Relaxed structures from a DFT study of an O vacancy holding one H in amorphous Ga-Zn oxide (Ga:Zn = 2:1)

They can include metastable forms and reference structures, such as a clean host or a free molecule. Learned potentials proposed many of the starting structures, and made any amorphous part.

A periodic cell (Ga48HO95Zn24, charge +1), relaxed in r2SCAN:
168
Lattice="12.6909 0 0 0 12.6909 0 0 0 12.6909" pbc="T T T"
Ga 10.477 2.021 0.138
Ga 10.417 11.584 0.135
O 11.633 0.474 0.226
O 3.238 5.519 0.178
O 3.896 2.26 0.273
O 5.398 9.224 0.31
O 8.227 9.83 0.3
Ga 7.709 0.63 0.51
Ga 5.575 2.897 0.466
Ga 7.627 5.442 0.587
O 7.352 7.239 0.56
Zn 1.034 10.604 0.563
Ga 8.951 8.165 0.652
Ga 2.268 2.751 0.927
O 1.093 4.149 0.86
O 2.577 9.266 0.948
O 3.653 11.996 0.954
O 8.885 1.909 1.067
Ga 4.164 10.261 1.169
O 12.343 8.934 1.291
O 11.611 5.874 1.517
O 11.304 2.712 1.667
O 1.55 1.299 1.847
O 10.086 10.796 1.781
Ga 12.292 4.203 1.907
Ga 0.275 7.232 1.856
Zn 5.964 8.043 1.861
O 7.173 12.2 1.885
Ga 3.274 5.622 1.996
Ga 8.169 10.598 2.109
O 0.514 11.514 2.228
O 6.003 3.203 2.264
O 8.067 5.344 2.347
O 9.658 8.104 2.339
Ga 2.898 0.149 2.436
Ga 12.523 0.57 2.405
O 3.188 3.837 2.555
O 1.917 6.75 2.591
O 4.676 6.746 2.658
Ga 11.12 9.217 2.665
Zn 9.692 2.036 2.852
Zn 2.972 8.398 2.919
O 7.094 9.249 2.89
O 10.723 0.441 3.018
O 4.391 1.07 3.013
O 4.339 9.8 2.961
Ga 7.279 4.035 3.303
Zn 5.984 12.68 3.284
Ga 4.492 2.866 3.383
Zn 9.003 6.681 3.549
O 12.058 7.604 3.616
O 12.681 4.225 3.661
Ga 0.911 10.832 3.989
O 8.608 10.969 4.003
O 2.524 11.894 3.958
O 8.459 2.832 4.057
O 11.569 10.347 4.116
Ga 10.277 11.735 4.107
O 0.33 1.031 4.21
O 1.635 9.128 4.157
Zn 5.183 6.239 4.44
O 9.992 5.32 4.48
Zn 11.778 5.783 4.55
Ga 7.73 9.431 4.62
Zn 4.032 10.833 4.633
Ga 12.611 2.725 4.668
O 6.622 4.949 4.752
Ga 0.57 7.951 5.046
O 5.1 2.864 5.082
O 8.434 7.811 5.065
O 5.538 12.231 5.091
Ga 9.433 3.836 5.318
O 3.559 5.433 5.435
O 10.892 2.671 5.45
Zn 1.6 0.374 5.612
O 0.67 6.198 5.604
O 1.186 3.161 5.894
Ga 1.895 4.875 5.88
O 0.814 11.219 5.872
O 10.418 12.28 5.897
Zn 4.801 1.247 6.056
O 6.662 9.827 6.106
Ga 6.456 3.723 6.2
O 5.414 7.181 6.155
O 3.706 9.79 6.213
Zn 11.725 10.365 6.322
O 3.134 0.679 6.637
Ga 10.891 1.224 6.59
O 12.652 8.664 6.647
Ga 6.353 11.591 6.643
Ga 5.175 8.88 6.736
O 9.697 9.714 6.664
O 8.344 4.085 6.765
Ga 9.129 7.967 6.768
Ga 4.382 5.907 7.032
O 7.951 12.38 7.031
O 6.435 2.097 7.129
O 10.479 6.749 7.128
Zn 1.982 10.185 7.096
O 12.653 1.136 7.196
H 5.463 4.699 7.383
Ga 9.47 11.367 7.456
O 2.097 4.512 7.714
Ga 0.965 2.89 7.801
Zn 9.069 5.419 7.948
Ga 7.878 1.352 7.962
O 9.742 1.53 8.012
Ga 11.883 7.655 8.007
O 11.433 11.29 8.122
O 5.227 11.697 8.05
O 8.059 7.203 8.181
O 3.395 6.809 8.293
Zn 3.127 0.509 8.526
Ga 0.043 12.544 8.528
O 12.058 3.474 8.559
O 5.333 8.69 8.617
O 1.965 9.206 8.752
O 1.668 11.781 8.776
Ga 1.946 5.86 8.919
O 0.266 6.513 8.949
O 1.985 1.998 9.012
Ga 6.613 7.523 9.297
Ga 3.565 8.513 9.316
O 9.054 11.049 9.264
Zn 11.018 2.111 9.444
O 10.999 8.466 9.438
Zn 11.85 5.05 9.584
O 7.376 0.842 9.663
O 9.899 5.526 9.741
O 7.735 3.785 9.754
Zn 10.825 10.371 9.752
Ga 5.014 11.353 9.807
O 12.066 0.597 10.08
O 5.688 6.08 10.056
Zn 9.425 7.56 10.087
Ga 1.872 10.573 10.195
O 4.198 0.305 10.283
O 4.786 3.209 10.329
Zn 5.744 1.523 10.414
Zn 2.798 2.991 10.406
Ga 6.184 4.356 10.432
O 3.726 10.208 10.4
Ga 8.064 12.011 10.402
O 2.254 4.941 10.526
O 7.599 8.303 10.639
Ga 9.176 4.132 10.765
O 3.313 7.607 10.907
O 6.518 11.057 10.885
O 10.236 2.672 11.144
Zn 4.133 5.925 11.26
O 0.992 9.42 11.401
O 12.151 5.028 11.51
Ga 0.406 0.661 11.582
O 11.182 10.533 11.614
O 1.554 11.907 11.723
Ga 6.802 9.471 11.848
O 1.652 1.997 11.851
Zn 11.901 8.748 11.918
Zn 3.277 0.437 12.034
Ga 1.291 5.3 12.095
O 10.255 7.582 12.104
O 8.889 12.414 12.053
Ga 2.194 8.229 12.161
O 6.389 1.476 12.327
O 6.336 4.447 12.392
O 9.228 4.965 12.434
Ga 10.884 5.865 12.499
O 0.875 7.028 12.656

A periodic cell (Ga48HO95Zn24, charge +1), relaxed in HSE06:
168
Lattice="12.6909 0 0 0 12.6909 0 0 0 12.6909" pbc="T T T"
Ga 10.485 2.016 0.129
Ga 10.413 11.591 0.12
O 11.625 0.47 0.198
O 3.231 5.53 0.178
O 3.904 2.261 0.286
O 5.402 9.235 0.309
O 8.223 9.826 0.304
Ga 7.713 0.625 0.504
Ga 5.58 2.899 0.473
Ga 7.63 5.445 0.595
O 7.358 7.238 0.573
Zn 1.053 10.612 0.565
Ga 8.949 8.168 0.659
O 1.097 4.129 0.844
Ga 2.274 2.738 0.926
O 2.579 9.266 0.938
O 3.642 11.988 0.958
O 8.9 1.884 1.059
Ga 4.161 10.258 1.166
O 12.346 8.937 1.292
O 11.629 5.865 1.516
O 11.298 2.722 1.646
O 10.086 10.804 1.766
O 1.556 1.295 1.858
Ga 12.304 4.19 1.894
Ga 0.276 7.236 1.853
Zn 5.963 8.053 1.863
O 7.186 12.206 1.887
Ga 3.275 5.627 1.991
Ga 8.176 10.604 2.105
O 0.529 11.511 2.243
O 6.011 3.197 2.268
O 9.664 8.112 2.339
Ga 2.908 0.146 2.441
Ga 12.549 0.557 2.443
O 8.062 5.344 2.352
O 3.202 3.845 2.55
O 1.915 6.75 2.578
O 4.67 6.749 2.665
Ga 11.121 9.228 2.657
Zn 9.707 2.034 2.835
Zn 2.968 8.396 2.919
O 7.102 9.261 2.889
O 10.752 0.443 3.031
O 4.394 1.072 3.012
O 4.339 9.796 2.95
Zn 5.998 0.009 3.286
Ga 7.284 4.032 3.304
Ga 4.497 2.867 3.379
O 12.677 4.2 3.648
Zn 9.01 6.682 3.556
O 12.062 7.608 3.605
O 8.476 2.84 4.043
Ga 0.925 10.822 3.997
O 8.625 10.965 3.995
O 2.533 11.89 3.959
O 11.573 10.349 4.107
Ga 10.286 11.735 4.109
O 0.354 1.042 4.225
O 1.635 9.119 4.167
Zn 5.167 6.221 4.448
O 10 5.322 4.49
Zn 11.792 5.775 4.504
Ga 7.741 9.436 4.613
Zn 4.048 10.829 4.625
Ga 12.61 2.726 4.685
O 6.615 4.938 4.748
Ga 0.555 7.949 5.045
O 5.104 2.862 5.075
O 8.432 7.819 5.066
O 5.551 12.229 5.089
Ga 9.437 3.837 5.314
O 10.89 2.665 5.452
O 3.551 5.419 5.456
Zn 1.616 0.364 5.619
O 0.669 6.197 5.582
O 1.17 3.175 5.911
Ga 1.884 4.882 5.896
O 0.821 11.211 5.871
O 10.418 12.281 5.895
Zn 4.807 1.248 6.055
O 6.663 9.823 6.09
Ga 6.459 3.721 6.195
O 5.395 7.178 6.155
O 3.725 9.787 6.207
Zn 11.726 10.364 6.327
O 3.143 0.683 6.648
Ga 10.886 1.223 6.593
O 12.629 8.652 6.639
Ga 6.36 11.582 6.636
Ga 5.186 8.875 6.736
O 9.687 9.715 6.666
O 8.343 4.09 6.752
Ga 9.115 7.972 6.771
Ga 4.376 5.907 7.04
O 7.952 12.376 7.021
O 6.443 2.1 7.122
O 10.456 6.755 7.136
Zn 2.009 10.189 7.088
O 12.639 1.139 7.206
H 5.462 4.697 7.394
Ga 9.469 11.367 7.449
O 2.072 4.523 7.724
Ga 0.945 2.902 7.812
Zn 9.057 5.428 7.944
Ga 7.872 1.34 7.956
O 9.732 1.527 8.005
Ga 11.863 7.651 8.003
O 5.249 11.67 8.047
O 11.426 11.293 8.118
O 8.04 7.207 8.174
O 3.391 6.799 8.306
Zn 3.102 0.522 8.536
Ga 0.033 12.542 8.527
O 12.045 3.478 8.57
O 5.329 8.672 8.612
O 1.978 9.213 8.742
O 1.656 11.785 8.787
Ga 1.933 5.868 8.925
O 0.253 6.514 8.938
O 1.981 2.021 9.011
Ga 6.61 7.52 9.304
Ga 3.567 8.513 9.315
O 9.048 11.063 9.253
Zn 11.007 2.106 9.444
O 10.978 8.464 9.425
Zn 11.84 5.056 9.593
O 7.365 0.835 9.653
O 9.885 5.524 9.745
Zn 10.806 10.361 9.742
O 7.729 3.783 9.787
Ga 5.016 11.354 9.8
O 12.077 0.606 10.075
O 5.691 6.079 10.066
Zn 9.424 7.55 10.098
Ga 1.875 10.567 10.19
O 4.203 0.301 10.28
O 4.789 3.217 10.347
Zn 5.743 1.526 10.426
Zn 2.799 3.005 10.405
O 3.726 10.211 10.385
Ga 8.055 12.01 10.392
Ga 6.184 4.361 10.451
O 2.242 4.953 10.53
O 7.59 8.296 10.645
Ga 9.175 4.137 10.777
O 3.311 7.622 10.909
O 6.519 11.047 10.874
O 10.239 2.684 11.146
Zn 4.118 5.937 11.256
O 0.991 9.418 11.39
O 12.149 5.042 11.517
Ga 0.405 0.65 11.579
O 11.167 10.532 11.604
O 1.547 11.897 11.721
Ga 6.805 9.474 11.849
O 1.671 1.966 11.856
Zn 11.897 8.766 11.936
Zn 3.27 0.433 12.031
O 8.876 12.403 12.043
Ga 1.289 5.306 12.102
O 10.256 7.581 12.12
Ga 2.184 8.232 12.156
O 6.397 1.484 12.336
O 6.338 4.451 12.408
O 9.227 4.976 12.438
Ga 10.883 5.869 12.51
O 0.874 7.032 12.657

A periodic cell (Ga48HO95Zn24, net moment 1 μB), relaxed in r2SCAN:
168
Lattice="12.6909 0 0 0 12.6909 0 0 0 12.6909" pbc="T T T"
O 0.718 6.981 0.002
Ga 10.447 2.017 0.145
Ga 10.379 11.548 0.087
O 11.56 0.454 0.196
O 8.217 9.861 0.228
O 5.402 9.236 0.296
Ga 5.554 3.041 0.396
O 3.229 6.24 0.407
Ga 7.651 0.667 0.472
Ga 7.581 5.523 0.569
O 7.346 7.322 0.556
Ga 8.972 8.224 0.613
Zn 1.023 10.447 0.601
O 1.039 4.156 0.825
Ga 2.25 2.764 0.864
O 3.546 11.986 0.866
O 2.609 9.197 0.996
O 8.854 1.908 1.07
Ga 4.152 10.276 1.115
O 12.374 8.956 1.351
O 11.541 5.856 1.539
O 11.325 2.696 1.669
O 10.064 10.794 1.748
O 7.141 12.211 1.841
O 1.559 1.424 1.936
Ga 0.199 7.212 1.946
Zn 5.937 8.087 1.893
Ga 12.274 4.22 1.998
Ga 3.21 5.733 2.144
Ga 8.159 10.631 2.079
O 5.993 3.255 2.201
O 0.601 11.62 2.226
O 8.045 5.396 2.328
O 9.707 8.103 2.281
Ga 2.833 0.139 2.385
Ga 12.527 0.655 2.474
O 3.187 3.93 2.56
O 4.379 1.118 2.732
Ga 11.118 9.251 2.692
O 1.812 6.79 2.763
O 4.602 6.901 2.841
Zn 9.682 2.044 2.857
Zn 3.033 8.448 2.923
O 7.146 9.251 2.87
O 4.393 9.928 2.917
O 10.72 0.456 3.023
Zn 5.904 0.002 3.214
Ga 4.481 2.874 3.305
Ga 7.276 4.06 3.265
Zn 9.088 6.669 3.485
O 12.607 4.332 3.747
O 12.015 7.643 3.701
O 8.459 2.868 4.04
Ga 0.937 10.904 3.989
O 8.619 10.995 3.989
O 2.551 11.99 3.98
O 1.669 9.206 4.091
O 11.591 10.417 4.093
Ga 10.274 11.774 4.143
O 0.295 1.139 4.269
O 9.973 5.317 4.524
Zn 5.138 6.231 4.57
Ga 7.79 9.422 4.603
Zn 4.021 10.861 4.613
O 6.535 4.877 4.711
Ga 12.607 2.848 4.758
O 5.062 2.715 4.992
Zn 11.672 5.926 5.015
O 8.561 7.826 5.005
Ga 0.701 7.94 4.975
O 5.52 12.237 5.035
Ga 9.373 3.858 5.373
O 10.87 2.73 5.53
Zn 1.552 0.444 5.659
O 3.681 5.442 5.691
O 0.801 6.239 5.671
O 0.828 11.278 5.858
O 10.44 12.323 5.917
O 1.184 3.234 6
O 6.649 9.822 6.026
Zn 4.756 1.171 6.092
Ga 6.359 3.595 6.123
Ga 2.005 4.917 6.077
O 3.672 9.744 6.138
O 5.572 7.168 6.258
Zn 11.784 10.356 6.287
Ga 10.906 1.26 6.63
Ga 9.412 7.908 6.643
O 0.249 8.766 6.622
O 9.824 9.721 6.58
Ga 6.373 11.584 6.571
O 3.071 0.735 6.708
Ga 5.156 8.882 6.673
O 8.192 4.02 6.757
O 10.916 6.873 6.818
O 6.44 1.925 7.018
O 7.988 12.285 7.031
Zn 1.945 10.085 7.066
O 12.665 1.137 7.247
H 5.362 4.33 7.251
Ga 4.693 5.875 7.293
Ga 9.538 11.325 7.454
Ga 7.868 1.265 7.925
Ga 0.966 2.888 7.913
O 2.099 4.465 7.897
O 9.72 1.51 8.034
Ga 12.149 7.718 7.962
O 5.234 11.705 7.972
O 8.358 7.339 8.093
O 11.464 11.255 8.124
Zn 8.247 5.227 8.258
O 3.453 6.762 8.351
Zn 3.062 0.502 8.583
O 12.025 3.453 8.601
O 5.355 8.808 8.562
Ga 0.054 12.519 8.559
O 6.132 5.94 8.835
O 2.002 9.113 8.752
O 1.652 11.706 8.833
O 0.336 6.487 9.008
Ga 6.763 7.687 9
Ga 2.035 5.839 9.076
O 1.931 1.971 9.167
Ga 3.621 8.448 9.348
O 11.102 8.438 9.346
O 9.091 10.994 9.264
Zn 11.697 5.123 9.418
Zn 10.972 2.111 9.485
O 7.38 0.808 9.651
O 9.764 5.492 9.653
Ga 5.019 11.299 9.718
O 7.61 3.9 9.797
Zn 10.867 10.316 9.76
O 4.812 3.168 9.989
Zn 9.504 7.513 9.952
O 12.021 0.579 10.088
Ga 5.94 4.596 10.227
Ga 1.849 10.4 10.205
O 4.218 0.257 10.265
Zn 5.758 1.556 10.374
O 3.741 10.177 10.389
Ga 8.058 11.96 10.373
Zn 2.908 2.939 10.52
O 7.553 8.196 10.572
O 2.212 4.898 10.724
Ga 9.095 4.145 10.794
O 6.52 10.978 10.801
O 3.43 7.481 10.894
O 10.123 2.656 11.156
O 11.934 5.001 11.423
O 1.142 9.188 11.45
Zn 4.084 5.728 11.494
Ga 0.328 0.541 11.607
O 11.223 10.465 11.627
O 1.402 11.723 11.702
Ga 6.789 9.392 11.794
Zn 3.103 0.146 11.851
O 1.722 1.729 11.943
Zn 12.015 8.661 11.915
Ga 0.968 5.269 12.036
O 8.846 12.419 12.029
O 10.255 7.607 12.056
O 6.266 1.51 12.348
O 6.327 4.565 12.324
Ga 2.358 7.924 12.33
O 9.173 4.988 12.447
Ga 10.799 5.89 12.533
O 3.801 3.038 12.637

A periodic cell (Ga48HO95Zn24, net moment 1 μB), relaxed in HSE06:
168
Lattice="12.6909 0 0 0 12.6909 0 0 0 12.6909" pbc="T T T"
O 0.715 6.989 0.003
Ga 10.451 2.016 0.135
Ga 10.37 11.552 0.074
O 11.541 0.45 0.165
O 8.213 9.853 0.231
O 5.406 9.248 0.294
Ga 5.551 3.04 0.398
O 3.212 6.242 0.405
Ga 7.653 0.661 0.468
Ga 7.582 5.521 0.571
O 7.349 7.316 0.565
Ga 8.967 8.221 0.618
Zn 1.034 10.452 0.606
Ga 2.231 2.744 0.846
O 1.041 4.149 0.826
O 3.551 11.985 0.874
O 2.612 9.201 0.992
O 8.865 1.887 1.059
Ga 4.152 10.275 1.116
O 12.373 8.96 1.354
O 11.556 5.854 1.534
O 11.314 2.714 1.647
O 10.061 10.802 1.737
O 7.154 12.217 1.846
O 1.565 1.41 1.938
Ga 0.198 7.217 1.945
Zn 5.937 8.099 1.894
Ga 12.276 4.216 1.996
Ga 3.207 5.738 2.141
Ga 8.163 10.634 2.076
O 5.995 3.251 2.2
O 0.603 11.611 2.245
O 8.039 5.388 2.326
O 9.707 8.109 2.281
Ga 2.854 0.142 2.393
Ga 12.558 0.636 2.52
O 3.201 3.946 2.567
O 4.387 1.123 2.747
Ga 11.115 9.256 2.688
Zn 9.699 2.045 2.837
O 1.808 6.791 2.753
O 4.596 6.901 2.844
Zn 3.033 8.445 2.921
O 7.152 9.261 2.869
O 4.396 9.921 2.909
O 10.751 0.461 3.039
Zn 5.924 0.024 3.222
Ga 4.484 2.883 3.304
Ga 7.278 4.053 3.261
Zn 9.08 6.668 3.488
O 12.592 4.314 3.744
O 12.017 7.647 3.696
O 8.47 2.868 4.023
Ga 0.952 10.892 3.995
O 8.632 10.993 3.982
O 2.559 11.981 3.975
O 1.673 9.196 4.101
O 11.59 10.414 4.088
Ga 10.281 11.773 4.141
O 0.323 1.153 4.285
O 9.967 5.313 4.526
Zn 5.126 6.216 4.577
Ga 7.796 9.427 4.596
Zn 4.036 10.857 4.609
O 6.529 4.866 4.701
Ga 12.608 2.851 4.775
O 5.063 2.719 4.988
Zn 11.665 5.929 5.005
O 8.556 7.833 5.006
Ga 0.693 7.937 4.972
O 5.53 12.235 5.037
Ga 9.373 3.851 5.364
O 10.869 2.723 5.533
Zn 1.564 0.431 5.673
O 3.676 5.436 5.714
O 0.802 6.237 5.654
O 0.835 11.268 5.854
O 10.44 12.322 5.912
O 1.174 3.247 6.017
O 6.648 9.821 6.013
Zn 4.762 1.175 6.088
Ga 6.359 3.597 6.12
Ga 1.998 4.923 6.09
O 3.688 9.737 6.133
O 5.558 7.165 6.26
Zn 11.783 10.353 6.286
Ga 10.904 1.255 6.63
Ga 9.402 7.909 6.643
O 0.244 8.758 6.62
O 9.819 9.719 6.581
Ga 6.38 11.577 6.567
O 3.082 0.738 6.718
O 8.192 4.027 6.741
Ga 5.166 8.88 6.674
O 10.906 6.881 6.804
O 6.451 1.928 7.008
Zn 1.955 10.057 7.048
O 7.991 12.28 7.021
O 12.657 1.134 7.253
H 5.369 4.329 7.262
Ga 4.69 5.881 7.303
Ga 9.538 11.322 7.446
Ga 7.866 1.253 7.917
Ga 0.956 2.898 7.922
O 2.076 4.481 7.906
O 9.714 1.506 8.024
Ga 12.131 7.713 7.953
O 5.255 11.684 7.973
O 8.348 7.334 8.088
O 11.458 11.256 8.118
Zn 8.248 5.219 8.256
O 3.454 6.757 8.372
Zn 3.04 0.51 8.592
O 12.018 3.451 8.608
O 5.355 8.79 8.558
Ga 0.043 12.513 8.557
O 2.015 9.124 8.75
O 6.126 5.936 8.844
O 1.638 11.716 8.856
O 0.327 6.493 8.996
Ga 6.76 7.677 9.004
Ga 2.024 5.85 9.081
O 1.937 1.995 9.165
O 11.081 8.437 9.323
Ga 3.623 8.452 9.35
O 9.086 11.007 9.253
Zn 11.704 5.12 9.432
Zn 10.963 2.103 9.481
O 7.374 0.804 9.64
O 9.769 5.493 9.656
Zn 10.849 10.307 9.749
Ga 5.019 11.302 9.716
O 7.621 3.914 9.807
Zn 9.498 7.506 9.95
O 4.823 3.171 10.005
O 12.028 0.582 10.081
Ga 5.952 4.591 10.233
Ga 1.855 10.399 10.205
O 4.218 0.251 10.266
Zn 5.757 1.548 10.386
O 3.743 10.182 10.379
Ga 8.05 11.959 10.362
Zn 2.915 2.963 10.513
O 7.544 8.194 10.573
O 2.203 4.915 10.728
Ga 9.103 4.156 10.8
O 6.521 10.972 10.79
O 3.425 7.505 10.902
O 10.127 2.67 11.155
O 11.941 5.014 11.435
O 1.139 9.196 11.447
Zn 4.082 5.76 11.492
Ga 0.32 0.529 11.603
O 11.206 10.466 11.618
O 1.399 11.722 11.71
Ga 6.791 9.397 11.792
Zn 3.096 0.147 11.855
O 1.706 1.718 11.942
Zn 12.009 8.678 11.935
O 8.829 12.406 12.021
Ga 0.973 5.278 12.052
O 10.254 7.607 12.07
O 6.328 4.562 12.332
Ga 2.346 7.933 12.329
O 6.275 1.516 12.355
O 9.175 5.001 12.446
Ga 10.802 5.895 12.539
O 3.798 2.997 12.653

A periodic cell (Ga48HO95Zn24, charge -1), relaxed in r2SCAN:
168
Lattice="12.6909 0 0 0 12.6909 0 0 0 12.6909" pbc="T T T"
Ga 10.469 2.037 0.131
Ga 10.44 11.567 0.093
O 11.596 0.479 0.187
O 3.882 2.317 0.162
O 8.195 9.804 0.244
O 3.273 6.369 0.336
O 5.387 9.207 0.267
Ga 7.728 0.601 0.481
Ga 5.609 2.813 0.494
O 7.33 7.229 0.597
Ga 8.934 8.157 0.613
Zn 1.061 10.537 0.554
Ga 7.561 5.422 0.651
Ga 2.241 2.769 0.837
O 1.122 4.25 0.879
O 3.598 11.987 0.885
O 2.598 9.216 0.979
O 8.903 1.864 1.091
Ga 4.157 10.265 1.109
O 12.359 8.939 1.347
O 11.542 5.854 1.537
O 11.356 2.717 1.654
O 10.072 10.786 1.734
O 1.548 1.389 1.869
Ga 0.189 7.211 1.938
Zn 5.937 8.061 1.874
O 7.17 12.172 1.852
Ga 12.306 4.235 2
Ga 3.23 5.758 2.045
Ga 8.171 10.584 2.076
O 0.57 11.605 2.198
O 6.088 2.995 2.315
O 9.686 8.08 2.284
Ga 2.838 0.132 2.374
O 3.317 3.937 2.4
O 8.073 5.325 2.399
Ga 12.54 0.659 2.451
O 1.82 6.776 2.702
Ga 11.103 9.231 2.679
O 4.608 6.877 2.807
O 4.347 1.062 2.881
Zn 9.723 2.051 2.869
Zn 3.018 8.438 2.898
O 7.136 9.223 2.876
O 4.392 9.895 2.91
O 10.746 0.45 3.024
Zn 5.927 12.68 3.199
Ga 4.482 2.847 3.324
Ga 7.298 3.974 3.308
Zn 9.091 6.642 3.512
O 12.012 7.627 3.705
O 12.618 4.346 3.751
O 2.518 11.951 3.947
Ga 0.918 10.88 3.96
O 8.64 10.955 3.978
O 8.511 2.825 4.094
O 1.66 9.187 4.079
O 11.591 10.395 4.077
Ga 10.283 11.758 4.125
O 0.332 1.181 4.241
Zn 5.126 6.194 4.53
O 9.973 5.314 4.59
Ga 7.787 9.399 4.605
Zn 4.012 10.865 4.591
O 6.515 4.822 4.715
Ga 12.63 2.873 4.776
Zn 11.679 5.923 5.045
O 8.588 7.822 5.021
Ga 0.684 7.951 4.99
O 5.536 12.211 5.023
O 4.915 2.767 5.059
Ga 9.371 3.85 5.433
O 10.896 2.745 5.546
Zn 1.535 0.44 5.647
O 3.695 5.45 5.698
O 0.814 6.251 5.67
O 0.806 11.28 5.829
O 10.444 12.321 5.894
Zn 4.733 1.135 6.038
O 1.199 3.281 6.022
O 6.662 9.821 6.028
Ga 2.028 4.966 6.148
O 3.665 9.776 6.137
Ga 6.295 3.585 6.157
O 5.57 7.204 6.158
Zn 11.787 10.364 6.296
Ga 10.91 1.253 6.612
O 0.252 8.778 6.632
Ga 5.148 8.892 6.64
O 9.853 9.727 6.585
Ga 6.377 11.579 6.572
O 3.079 0.621 6.68
Ga 9.438 7.913 6.66
O 8.162 3.989 6.795
O 10.946 6.887 6.842
O 6.433 1.878 6.962
O 8.002 12.273 7.008
Zn 1.938 10.143 7.061
O 12.665 1.15 7.216
H 5.309 4.295 7.263
Ga 4.743 5.926 7.271
Ga 9.551 11.329 7.452
Ga 7.871 1.256 7.881
Ga 0.937 2.944 7.91
O 9.72 1.505 8.01
O 2.068 4.531 7.965
Ga 12.174 7.737 7.994
O 5.259 11.706 7.985
O 8.393 7.403 8.12
O 11.474 11.292 8.127
Zn 8.114 5.211 8.3
O 3.44 6.829 8.254
O 5.344 8.819 8.531
Zn 3.096 0.504 8.568
O 11.99 3.472 8.596
O 6.176 5.963 8.65
Ga 0.062 12.57 8.562
O 1.953 9.202 8.752
O 1.655 11.756 8.834
O 0.34 6.504 9.048
Ga 6.754 7.696 8.976
O 1.905 1.947 9.084
Ga 2.086 5.935 9.169
Ga 3.577 8.498 9.271
O 9.098 10.998 9.258
Zn 11.678 5.142 9.429
O 11.111 8.452 9.37
Zn 10.937 2.133 9.483
O 7.409 0.824 9.621
O 9.724 5.466 9.66
Ga 5.026 11.325 9.736
Zn 10.884 10.335 9.755
O 7.475 3.98 9.902
Zn 9.499 7.501 9.928
O 12.013 0.612 10.088
O 4.763 3.153 10.091
Ga 1.883 10.499 10.233
O 4.237 0.276 10.25
Zn 5.801 1.601 10.347
Zn 2.841 2.996 10.382
Ga 5.791 4.697 10.367
O 3.765 10.155 10.376
Ga 8.074 11.978 10.362
O 7.515 8.19 10.572
O 2.175 4.86 10.733
O 3.082 7.444 10.713
Ga 9.014 4.152 10.822
O 6.537 10.999 10.805
O 10.061 2.653 11.147
O 11.908 4.955 11.443
Zn 4.246 6.017 11.441
O 1.11 9.337 11.5
Ga 0.379 0.636 11.575
O 11.248 10.481 11.62
O 1.538 11.895 11.706
Ga 6.78 9.404 11.775
O 1.582 2 11.862
Zn 11.991 8.674 11.938
Zn 3.284 0.434 11.965
Ga 0.948 5.262 12.012
O 8.896 12.378 12.017
O 10.234 7.588 12.054
O 6.361 1.378 12.306
Ga 2.275 7.969 12.298
O 9.164 4.968 12.484
Ga 10.781 5.874 12.535
O 6.349 4.351 12.554
O 0.671 6.994 12.64
